Relaxed structures from a DFT study of Bi on Si's site next to interstitial F in Si (Fd-3m)

They can include metastable forms, forms that only their symmetry keeps from distorting, and reference structures, such as a clean host or a free molecule. Many lattices were held, and may come from another functional. Learned potentials proposed many of the starting structures, and made any amorphous part.

A supercell with the defect (1 Bi, 1 F and 215 Si atoms), relaxed in r2SCAN:
217
Lattice="16.3327 0 0 0 0 16.3327 0 -16.3327 0" pbc="T T T"
Si 6.126 -15.652 0.683
Si 0.708 -15.642 0.698
Si 11.51 -15.628 0.739
Si 3.431 -12.921 0.703
Si 8.838 -12.923 0.687
Si 14.301 -12.903 0.698
Si 0.69 -10.179 0.703
Si 6.125 -10.203 0.684
Si 11.568 -10.206 0.681
Si 3.408 -7.486 0.684
Si 8.844 -7.488 0.682
Si 14.292 -7.485 0.683
Si 0.688 -4.773 0.687
Si 6.123 -4.767 0.682
Si 11.565 -4.78 0.684
Si 14.316 -2.1 0.739
Si 3.405 -2.043 0.681
Si 8.831 -2.045 0.684
Si 15.649 -14.295 2.047
Si 2.044 -11.567 2.046
Si 7.482 -11.562 2.042
Si 4.765 -8.846 2.043
Si 10.207 -8.846 2.042
Si 2.049 -6.129 2.042
Si 7.487 -6.124 2.042
Si 12.929 -6.13 2.047
Si 4.765 -3.404 2.043
Si 10.211 -3.4 2.039
Si 7.481 -0.682 2.048
Si 4.778 -14.292 2.056
Si 10.168 -14.274 2.081
Si 12.929 -11.556 2.054
Si 15.652 -8.833 2.056
Si 15.669 -3.442 2.081
Si 2.055 -0.682 2.054
Si 12.927 -0.684 2.076
Si 3.41 -15.653 3.411
Si 8.826 -15.652 3.423
Si 14.289 -15.655 3.419
Si 0.68 -12.931 3.403
Si 6.13 -12.927 3.409
Si 11.563 -12.923 3.412
Si 3.404 -10.206 3.406
Si 8.846 -10.206 3.403
Si 14.29 -10.201 3.411
Si 0.683 -7.481 3.409
Si 6.126 -7.485 3.403
Si 11.568 -7.488 3.405
Si 3.404 -4.765 3.403
Si 8.849 -4.762 3.4
Si 14.291 -4.785 3.423
Si 0.688 -2.048 3.412
Si 6.123 -2.043 3.405
Si 11.565 -2.046 3.419
Si 2.044 -14.29 4.763
Si 7.477 -14.29 4.773
Si 12.928 -14.286 4.767
Si 4.765 -11.567 4.764
Si 10.207 -11.562 4.768
Si 15.653 -11.567 4.763
Si 2.044 -8.846 4.764
Si 7.486 -8.845 4.763
Si 12.928 -8.844 4.767
Si 4.765 -6.125 4.763
Si 10.207 -6.124 4.762
Si 15.653 -6.134 4.773
Si 2.049 -3.404 4.768
Si 7.487 -3.404 4.763
Si 12.929 -3.409 4.768
Si 4.767 -0.683 4.767
Si 10.202 -0.682 4.768
Si 15.658 -0.683 4.767
Si 0.685 -15.654 6.123
Si 6.125 -15.654 6.125
Si 11.566 -15.652 6.123
Si 3.404 -12.929 6.123
Si 8.84 -12.927 6.12
Si 14.289 -12.926 6.123
Si 0.681 -10.206 6.123
Si 6.125 -10.207 6.125
Si 11.566 -10.203 6.125
Si 3.404 -7.486 6.125
Si 8.846 -7.485 6.124
Si 14.289 -7.486 6.125
Si 0.683 -4.77 6.12
Si 6.126 -4.765 6.124
Si 11.568 -4.767 6.127
Si 3.408 -2.045 6.125
Si 8.844 -2.043 6.127
Si 14.291 -2.045 6.123
Si 4.775 -14.289 7.474
Si 10.194 -14.292 7.472
Si 15.653 -14.29 7.477
Si 2.045 -11.566 7.482
Si 7.486 -11.567 7.484
Si 12.929 -11.562 7.479
Si 4.765 -8.846 7.484
Si 10.206 -8.846 7.485
Si 15.655 -8.836 7.474
Si 2.044 -6.125 7.484
Si 7.486 -6.125 7.484
Si 12.928 -6.128 7.482
Si 4.765 -3.405 7.485
Si 10.207 -3.404 7.484
Si 15.652 -3.417 7.472
Si 2.048 -0.682 7.479
Si 7.482 -0.683 7.482
Si 12.929 -0.682 7.482
Si 3.425 -15.655 8.824
Si 8.839 -15.653 8.839
Si 14.294 -15.65 8.838
Si 0.681 -12.93 8.836
Si 6.127 -12.929 8.845
Si 11.546 -12.921 8.818
Si 3.404 -10.207 8.846
Si 8.844 -10.206 8.845
Si 14.289 -10.185 8.824
Si 0.681 -7.484 8.845
Si 6.125 -7.486 8.845
Si 11.566 -7.486 8.842
Si 3.404 -4.767 8.845
Si 8.846 -4.765 8.845
Si 14.29 -4.772 8.839
Si 0.69 -2.065 8.818
Si 6.125 -2.045 8.842
Si 11.568 -2.043 8.844
Si 2.08 -14.279 10.169
Si 7.487 -14.29 10.206
Si 12.899 -14.285 10.164
Si 4.768 -11.566 10.205
Si 10.203 -11.567 10.205
Si 15.665 -11.53 10.169
Si 2.045 -8.843 10.204
Si 7.486 -8.845 10.205
Si 12.929 -8.841 10.201
Si 4.765 -6.125 10.205
Si 10.207 -6.129 10.201
Si 15.653 -6.124 10.206
Si 2.044 -3.408 10.205
Si 7.482 -3.404 10.201
Si 12.929 -3.415 10.195
Si 4.77 -0.682 10.201
Si 10.196 -0.682 10.195
Si 15.659 -0.712 10.164
Si 0.804 -15.756 11.446
Si 14.188 -12.807 11.446
Si 11.551 -15.642 11.542
Si 14.301 -2.059 11.542
Si 6.126 -15.654 11.564
Si 3.414 -12.93 11.569
Si 8.847 -12.931 11.57
Si 0.681 -10.197 11.569
Si 6.127 -10.206 11.568
Si 11.546 -10.179 11.56
Si 3.405 -7.484 11.568
Si 8.84 -7.481 11.566
Si 14.289 -7.485 11.564
Si 0.68 -4.764 11.57
Si 6.13 -4.77 11.566
Si 11.563 -4.773 11.561
Si 3.431 -2.065 11.56
Si 8.838 -2.048 11.561
Si 12.864 -0.747 12.847
Si 4.773 -14.29 12.929
Si 10.203 -14.295 12.933
Si 7.487 -11.567 12.929
Si 2.08 -11.53 12.917
Si 12.899 -11.526 12.923
Si 4.775 -8.836 12.927
Si 10.194 -8.833 12.93
Si 15.653 -8.838 12.929
Si 2.044 -6.124 12.929
Si 7.477 -6.134 12.929
Si 12.928 -6.128 12.925
Si 4.778 -3.417 12.93
Si 10.168 -3.442 12.913
Si 15.649 -3.408 12.933
Si 2.085 -0.712 12.924
Si 7.483 -0.683 12.925
Bi 15.549 -14.395 13.033
Si 8.831 -15.655 14.294
Si 3.412 -15.65 14.288
Si 6.126 -12.926 14.293
Si 11.551 -12.903 14.281
Si 3.425 -10.186 14.293
Si 8.839 -10.201 14.292
Si 14.294 -10.199 14.288
Si 0.685 -7.485 14.293
Si 6.125 -7.486 14.293
Si 11.566 -7.485 14.291
Si 3.41 -4.772 14.292
Si 8.826 -4.785 14.291
Si 14.289 -4.78 14.294
Si 0.708 -2.06 14.281
Si 11.51 -2.1 14.267
Si 6.126 -2.045 14.291
Si 0.804 -12.807 14.394
Si 13.959 -15.985 14.624
F 12.96 -0.651 15.622
Si 2.085 -14.285 15.683
Si 7.483 -14.286 15.654
Si 12.864 -14.208 15.718
Si 4.77 -11.562 15.653
Si 10.196 -11.556 15.653
Si 15.659 -11.526 15.683
Si 2.048 -8.841 15.653
Si 7.482 -8.844 15.654
Si 12.929 -8.844 15.653
Si 4.767 -6.128 15.654
Si 10.202 -6.13 15.653
Si 15.658 -6.128 15.654
Si 2.055 -3.415 15.654
Si 7.481 -3.409 15.653
Si 12.927 -3.437 15.656
Si 4.767 -0.682 15.653
Si 10.174 -0.684 15.656
Si 15.736 -0.747 15.718
